Relaxed structures from a DFT study of atomic N adsorbed on amorphous Si3N4 with 4.3 NH2 and 4.3 NH per nm²

They can include metastable forms and reference structures, such as a clean host or a free molecule. Learned potentials proposed many of the starting structures, and made any amorphous part.

A slab (H28N47Si31, net moment 1 μB), relaxed in r2SCAN+rVV10 with the first 39 atoms held:
106
Lattice="10.7284 0 0 0.5929 10.8538 0 0 0 26" pbc="T T F"
H 2.188 4.547 5
H 5.754 2.33 5.18
H 10.494 4.261 5.169
H 3.997 7.335 5.398
H 6.981 8.052 5.417
H 3.483 2.948 5.589
H 6.258 10.457 5.727
H 5.228 4.859 5.786
Si 1.007 4.577 5.898
H 1.956 8.568 6.009
H 10.335 1.802 6.179
N 3.734 6.919 6.282
Si 5.192 1.868 6.478
N 3.711 2.662 6.536
N 8.811 6.255 6.483
H 2.967 10.382 6.474
N 5.474 0.144 6.553
H 8.732 0.884 6.606
H 11.187 8.916 6.608
N 0.959 6.191 6.706
Si 7.428 7.49 6.714
N 8.138 0.096 6.828
Si 4.791 5.75 6.882
Si 2.231 7.385 6.867
N 10.335 8.554 7.019
N 1.193 3.546 7.276
Si 10.277 6.88 7.401
N 3.258 10.443 7.433
Si 10.619 2.415 7.501
N 6.178 6.616 7.522
Si 6.697 0.455 7.707
N 6.376 2.136 7.84
Si 2.889 3.427 7.774
Si 9.291 9.658 7.783
Si 8.696 4.95 7.914
N 7.897 8.588 7.904
N 9.094 3.269 7.985
N 3.942 4.813 8.137
N 2.371 7.853 8.543
Si 2.244 0.795 8.617
N 0.525 1.117 8.585
Si 3.479 9.261 8.625
Si 7.5 3.03 8.834
N 9.8 5.965 8.786
N 7.27 4.738 8.883
N 3.064 2.262 9.001
N 4.98 8.65 8.985
Si 6.639 8.919 9.028
Si 6.41 6.189 9.207
N 7.115 10.533 9.332
N 9.684 10.47 9.34
Si 3.901 5.111 9.82
N 3.384 10.55 9.816
Si 10.537 0.243 9.974
Si 1.96 7.093 10.111
N 6.994 7.585 10.089
N 4.997 6.29 10.231
N 2.284 5.372 10.275
Si 10.038 5.753 10.447
N 7.81 2.467 10.451
Si 8.417 10.332 10.504
Si 3.658 2.471 10.619
N 4.635 3.813 10.585
Si 4.726 7.953 10.597
N 11.102 7.08 10.749
N 10.539 4.133 10.829
N 0.9 9.693 10.901
N 3.053 8.021 11.117
N 4.771 1.29 11.192
Si 4.411 10.734 11.232
N 10.512 1.391 11.284
Si 9.455 2.796 11.274
N 8.868 8.852 11.341
Si 1.469 4.3 11.422
Si 6.473 1.792 11.528
H 5.082 4.044 11.466
N 8.706 6.022 11.488
Si 7.863 7.489 11.538
Si 10.521 8.517 11.505
N 2.248 2.74 11.605
N 5.277 9.297 11.569
N 7.404 0.405 11.89
Si 2.257 9.392 11.903
Si 1.306 1.432 12.241
H 8.612 5.352 12.243
N 2.429 0.042 12.315
H 5.753 9.134 12.45
H 7.852 10.681 12.706
N 6.203 2.879 12.818
N 9.02 3.219 12.907
N 1.556 5.018 12.978
N 6.988 7.589 13.035
H 1.127 5.922 13.14
H 6.931 3.47 13.186
N 10.907 8.345 13.212
H 6.363 6.821 13.253
H 8.605 2.458 13.432
H 5.387 2.789 13.4
H 9.851 3.51 13.414
N 1.449 8.799 13.354
H 1.419 4.401 13.766
H 7.605 7.734 13.826
N 0.804 1.805 13.853
H 10.691 1.326 14.146
H 1.858 8.649 14.267
H 1.522 1.634 14.546

A slab (H28N47Si31, net moment 1 μB), relaxed in r2SCAN+rVV10 with the first 39 atoms held:
106
Lattice="10.7284 0 0 0.5929 10.8538 0 0 0 26" pbc="T T F"
H 2.188 4.547 5
H 5.754 2.33 5.18
H 10.494 4.261 5.169
H 3.997 7.335 5.398
H 6.981 8.052 5.417
H 3.483 2.948 5.589
H 6.258 10.457 5.727
H 5.228 4.859 5.786
Si 1.007 4.577 5.898
H 1.956 8.568 6.009
H 10.335 1.802 6.179
N 3.734 6.919 6.282
Si 5.192 1.868 6.478
N 3.711 2.662 6.536
N 8.811 6.255 6.483
H 2.967 10.382 6.474
N 5.474 0.144 6.553
H 8.732 0.884 6.606
H 11.187 8.916 6.608
N 0.959 6.191 6.706
Si 7.428 7.49 6.714
N 8.138 0.096 6.828
Si 4.791 5.75 6.882
Si 2.231 7.385 6.867
N 10.335 8.554 7.019
N 1.193 3.546 7.276
Si 10.277 6.88 7.401
N 3.258 10.443 7.433
Si 10.619 2.415 7.501
N 6.178 6.616 7.522
Si 6.697 0.455 7.707
N 6.376 2.136 7.84
Si 2.889 3.427 7.774
Si 9.291 9.658 7.783
Si 8.696 4.95 7.914
N 7.897 8.588 7.904
N 9.094 3.269 7.985
N 3.942 4.813 8.137
N 2.371 7.853 8.543
Si 2.246 0.796 8.618
N 0.528 1.116 8.581
Si 3.478 9.263 8.627
Si 7.502 3.029 8.835
N 9.793 5.972 8.781
N 7.271 4.738 8.885
N 3.069 2.261 9
N 4.98 8.651 8.986
Si 6.639 8.921 9.028
Si 6.41 6.189 9.206
N 7.118 10.534 9.333
N 9.69 10.468 9.341
Si 3.907 5.102 9.823
N 3.384 10.552 9.819
Si 10.545 0.241 9.977
Si 1.963 7.087 10.112
N 6.99 7.586 10.089
N 4.998 6.288 10.231
N 2.293 5.364 10.295
Si 10.029 5.757 10.435
N 7.815 2.465 10.452
Si 8.423 10.33 10.503
Si 3.661 2.47 10.62
N 4.645 3.807 10.586
Si 4.729 7.952 10.596
N 11.101 7.074 10.74
N 10.521 4.135 10.795
N 0.901 9.687 10.905
N 3.054 8.014 11.12
N 4.771 1.289 11.204
Si 4.408 10.732 11.239
N 10.532 1.395 11.278
Si 9.465 2.782 11.273
N 8.87 8.848 11.34
Si 1.433 4.273 11.396
Si 6.482 1.788 11.531
H 5.112 4.023 11.463
N 8.705 6.025 11.487
Si 7.86 7.492 11.539
Si 10.522 8.51 11.504
N 2.244 2.744 11.598
N 5.276 9.295 11.571
N 7.411 0.4 11.888
Si 2.253 9.379 11.912
H 8.574 5.345 12.225
N 2.428 0.026 12.328
Si 1.317 1.42 12.275
H 5.751 9.13 12.452
H 7.901 10.692 12.721
N 6.234 2.906 12.808
N 9.097 3.203 12.923
N 1.273 4.883 13.013
N 6.985 7.58 13.036
H 0.884 5.817 13.119
H 7.058 3.343 13.203
N 10.906 8.32 13.207
H 9.852 3.765 13.309
H 6.392 6.79 13.26
N 1.451 8.762 13.353
H 8.952 2.403 13.53
H 5.518 2.696 13.486
H 2.104 4.811 13.585
H 7.601 7.749 13.823
N 0.884 1.613 13.923
H 0.582 2.524 14.237
H 1.836 8.666 14.284
H 1.575 1.242 14.558

A slab (H28N47Si31, net moment 1 μB), relaxed in r2SCAN+rVV10 with the first 39 atoms held:
106
Lattice="10.7284 0 0 0.5929 10.8538 0 0 0 26" pbc="T T F"
H 2.188 4.547 5
H 5.754 2.33 5.18
H 10.494 4.261 5.169
H 3.997 7.335 5.398
H 6.981 8.052 5.417
H 3.483 2.948 5.589
H 6.258 10.457 5.727
H 5.228 4.859 5.786
Si 1.007 4.577 5.898
H 1.956 8.568 6.009
H 10.335 1.802 6.179
N 3.734 6.919 6.282
Si 5.192 1.868 6.478
N 3.711 2.662 6.536
N 8.811 6.255 6.483
H 2.967 10.382 6.474
N 5.474 0.144 6.553
H 8.732 0.884 6.606
H 11.187 8.916 6.608
N 0.959 6.191 6.706
Si 7.428 7.49 6.714
N 8.138 0.096 6.828
Si 4.791 5.75 6.882
Si 2.231 7.385 6.867
N 10.335 8.554 7.019
N 1.193 3.546 7.276
Si 10.277 6.88 7.401
N 3.258 10.443 7.433
Si 10.619 2.415 7.501
N 6.178 6.616 7.522
Si 6.697 0.455 7.707
N 6.376 2.136 7.84
Si 2.889 3.427 7.774
Si 9.291 9.658 7.783
Si 8.696 4.95 7.914
N 7.897 8.588 7.904
N 9.094 3.269 7.985
N 3.942 4.813 8.137
N 2.371 7.853 8.543
Si 2.24 0.797 8.613
N 0.523 1.125 8.588
Si 3.467 9.263 8.635
Si 7.495 3.033 8.839
N 9.796 5.975 8.788
N 7.272 4.748 8.891
N 3.066 2.263 8.999
N 4.976 8.664 8.97
Si 6.623 8.936 8.997
Si 6.391 6.192 9.209
N 7.117 10.537 9.328
N 9.692 10.47 9.327
Si 3.897 5.094 9.818
N 3.356 10.556 9.818
Si 10.539 0.239 9.975
Si 1.998 7.099 10.123
N 6.889 7.637 10.14
N 4.978 6.28 10.206
N 2.291 5.368 10.285
Si 10.055 5.76 10.447
N 7.792 2.466 10.457
Si 8.43 10.298 10.481
Si 3.649 2.46 10.62
N 4.637 3.799 10.598
Si 4.81 7.954 10.606
N 10.538 4.128 10.81
N 0.407 7.071 10.756
N 0.894 9.685 10.904
N 3.1 8.048 11.112
N 4.752 1.266 11.185
Si 4.362 10.728 11.247
N 10.486 1.386 11.29
Si 9.444 2.804 11.269
N 8.875 8.808 11.275
Si 1.463 4.293 11.42
Si 6.453 1.762 11.522
H 5.034 4.075 11.488
N 8.73 6.039 11.493
Si 10.522 8.498 11.497
N 2.235 2.728 11.601
Si 7.842 7.47 11.556
N 5.239 9.303 11.669
H 6.201 9.574 11.847
N 7.317 0.318 11.853
Si 2.246 9.374 11.914
H 8.529 5.286 12.145
Si 1.282 1.429 12.247
N 2.392 0.038 12.326
H 8.101 10.796 12.768
N 6.225 2.763 12.888
N 9 3.28 12.878
N 1.537 4.999 12.98
N 6.928 7.362 12.995
H 6.805 3.562 13.09
H 1.11 5.902 13.148
H 6.186 8.001 13.235
N 10.881 8.339 13.21
H 5.323 2.789 13.335
H 8.485 2.611 13.437
H 9.821 3.566 13.402
N 1.435 8.761 13.351
H 1.407 4.377 13.765
H 7.421 7.041 13.815
N 0.777 1.813 13.853
H 10.639 1.379 14.139
H 1.843 8.597 14.262
H 1.479 1.623 14.557

A slab (H28N47Si31, net moment 1 μB), relaxed in r2SCAN+rVV10 with the first 39 atoms held:
106
Lattice="10.7284 0 0 0.5929 10.8538 0 0 0 26" pbc="T T F"
H 2.188 4.547 5
H 5.754 2.33 5.18
H 10.494 4.261 5.169
H 3.997 7.335 5.398
H 6.981 8.052 5.417
H 3.483 2.948 5.589
H 6.258 10.457 5.727
H 5.228 4.859 5.786
Si 1.007 4.577 5.898
H 1.956 8.568 6.009
H 10.335 1.802 6.179
N 3.734 6.919 6.282
Si 5.192 1.868 6.478
N 3.711 2.662 6.536
N 8.811 6.255 6.483
H 2.967 10.382 6.474
N 5.474 0.144 6.553
H 8.732 0.884 6.606
H 11.187 8.916 6.608
N 0.959 6.191 6.706
Si 7.428 7.49 6.714
N 8.138 0.096 6.828
Si 4.791 5.75 6.882
Si 2.231 7.385 6.867
N 10.335 8.554 7.019
N 1.193 3.546 7.276
Si 10.277 6.88 7.401
N 3.258 10.443 7.433
Si 10.619 2.415 7.501
N 6.178 6.616 7.522
Si 6.697 0.455 7.707
N 6.376 2.136 7.84
Si 2.889 3.427 7.774
Si 9.291 9.658 7.783
Si 8.696 4.95 7.914
N 7.897 8.588 7.904
N 9.094 3.269 7.985
N 3.942 4.813 8.137
N 2.371 7.853 8.543
Si 2.236 0.782 8.616
N 0.522 1.134 8.564
Si 3.484 9.261 8.637
N 9.791 5.971 8.78
Si 7.53 3.01 8.857
N 7.264 4.735 8.886
N 3.042 2.263 8.998
N 4.971 8.603 8.998
Si 6.627 8.927 9.029
Si 6.444 6.212 9.205
N 7.076 10.537 9.325
N 9.626 10.519 9.314
Si 3.9 5.129 9.814
N 3.417 10.557 9.813
Si 10.496 0.278 9.913
Si 1.96 7.076 10.101
N 7.012 7.612 10.113
N 2.298 5.339 10.284
N 5.039 6.252 10.258
Si 10.033 5.747 10.436
N 7.862 2.48 10.473
Si 8.384 10.358 10.505
Si 3.533 2.378 10.642
Si 4.723 7.937 10.628
N 0.961 9.688 10.612
N 4.515 3.779 10.694
N 10.546 4.125 10.774
N 11.108 7.054 10.751
N 3.039 7.984 11.138
N 4.678 1.278 11.245
H 6.279 4.458 11.244
N 10.452 1.363 11.282
Si 9.435 2.81 11.277
N 5.7 3.62 11.263
Si 4.358 10.7 11.287
Si 1.427 4.262 11.404
Si 10.632 8.58 11.412
N 8.964 8.881 11.364
N 8.694 6.015 11.469
Si 7.935 7.526 11.544
N 2.152 2.687 11.603
N 5.225 9.27 11.615
Si 6.361 1.882 11.662
N 7.215 0.355 11.841
Si 2.136 9.357 11.845
H 8.637 5.334 12.226
Si 1.214 1.362 12.278
N 2.92 10.823 12.333
H 5.907 9.194 12.358
H 7.653 0.137 12.724
N 9.049 3.351 12.861
N 0.852 8.787 12.869
N 1.422 4.948 12.984
N 7.087 7.665 13.044
H 1.575 5.939 13.087
N 6.421 2.31 13.365
H 8.252 3.003 13.387
H 9.786 3.776 13.407
H 6.516 6.897 13.369
H 0.937 8.11 13.612
H 5.745 2.992 13.675
H 1.87 4.416 13.715
H 7.633 8.03 13.811
N 0.751 1.665 13.896
H 6.406 1.524 14.001
H 10.495 1.778 14.082
H 1.195 1.089 14.594

A slab (H28N47Si31, net moment 1 μB), relaxed in r2SCAN+rVV10 with the first 39 atoms held:
106
Lattice="10.7284 0 0 0.5929 10.8538 0 0 0 26" pbc="T T F"
H 2.188 4.547 5
H 5.754 2.33 5.18
H 10.494 4.261 5.169
H 3.997 7.335 5.398
H 6.981 8.052 5.417
H 3.483 2.948 5.589
H 6.258 10.457 5.727
H 5.228 4.859 5.786
Si 1.007 4.577 5.898
H 1.956 8.568 6.009
H 10.335 1.802 6.179
N 3.734 6.919 6.282
Si 5.192 1.868 6.478
N 3.711 2.662 6.536
N 8.811 6.255 6.483
H 2.967 10.382 6.474
N 5.474 0.144 6.553
H 8.732 0.884 6.606
H 11.187 8.916 6.608
N 0.959 6.191 6.706
Si 7.428 7.49 6.714
N 8.138 0.096 6.828
Si 4.791 5.75 6.882
Si 2.231 7.385 6.867
N 10.335 8.554 7.019
N 1.193 3.546 7.276
Si 10.277 6.88 7.401
N 3.258 10.443 7.433
Si 10.619 2.415 7.501
N 6.178 6.616 7.522
Si 6.697 0.455 7.707
N 6.376 2.136 7.84
Si 2.889 3.427 7.774
Si 9.291 9.658 7.783
Si 8.696 4.95 7.914
N 7.897 8.588 7.904
N 9.094 3.269 7.985
N 3.942 4.813 8.137
N 2.371 7.853 8.543
Si 2.261 0.795 8.617
N 0.539 1.138 8.559
Si 3.487 9.262 8.626
Si 7.497 3.028 8.84
N 9.801 5.959 8.786
N 7.273 4.74 8.891
N 3.072 2.263 9.001
N 4.98 8.624 8.994
Si 6.639 8.92 9.037
Si 6.427 6.199 9.216
N 7.1 10.533 9.343
N 9.644 10.523 9.314
Si 3.927 5.092 9.824
N 3.43 10.556 9.805
Si 10.525 0.271 9.897
Si 1.961 7.071 10.096
N 7.029 7.594 10.101
N 2.311 5.352 10.301
N 5.015 6.282 10.25
Si 10.033 5.745 10.449
N 7.786 2.454 10.458
Si 8.423 10.343 10.509
Si 3.651 2.45 10.626
N 4.64 3.787 10.593
Si 4.713 7.945 10.61
N 0.967 9.681 10.6
N 11.106 7.059 10.74
N 10.515 4.109 10.821
N 3.038 7.984 11.15
N 4.736 1.269 11.246
N 10.484 1.351 11.272
Si 9.429 2.765 11.289
Si 4.373 10.706 11.266
Si 1.431 4.254 11.383
Si 10.637 8.576 11.411
N 8.958 8.866 11.368
Si 6.447 1.776 11.543
H 5.105 4.006 11.47
N 8.715 6.02 11.502
Si 7.922 7.511 11.541
N 2.221 2.707 11.588
N 5.261 9.278 11.587
Si 2.138 9.369 11.834
N 7.38 0.389 11.899
Si 1.271 1.405 12.246
H 8.612 5.344 12.251
N 2.938 10.827 12.312
H 5.768 9.117 12.45
H 2.817 6.32 12.692
H 7.855 10.673 12.724
N 6.199 2.887 12.82
N 9.016 3.213 12.917
N 0.857 8.8 12.868
N 1.343 4.932 12.989
N 7.045 7.637 13.039
H 6.97 3.425 13.19
H 6.455 6.849 13.278
H 9.87 3.51 13.387
N 2.347 5.722 13.376
H 8.672 2.425 13.456
H 5.425 2.758 13.452
H 0.965 8.06 13.547
N 0.781 1.827 13.835
H 7.638 7.839 13.834
H 0.298 1.099 14.346
H 2.245 6.127 14.296
H 1.502 2.231 14.415
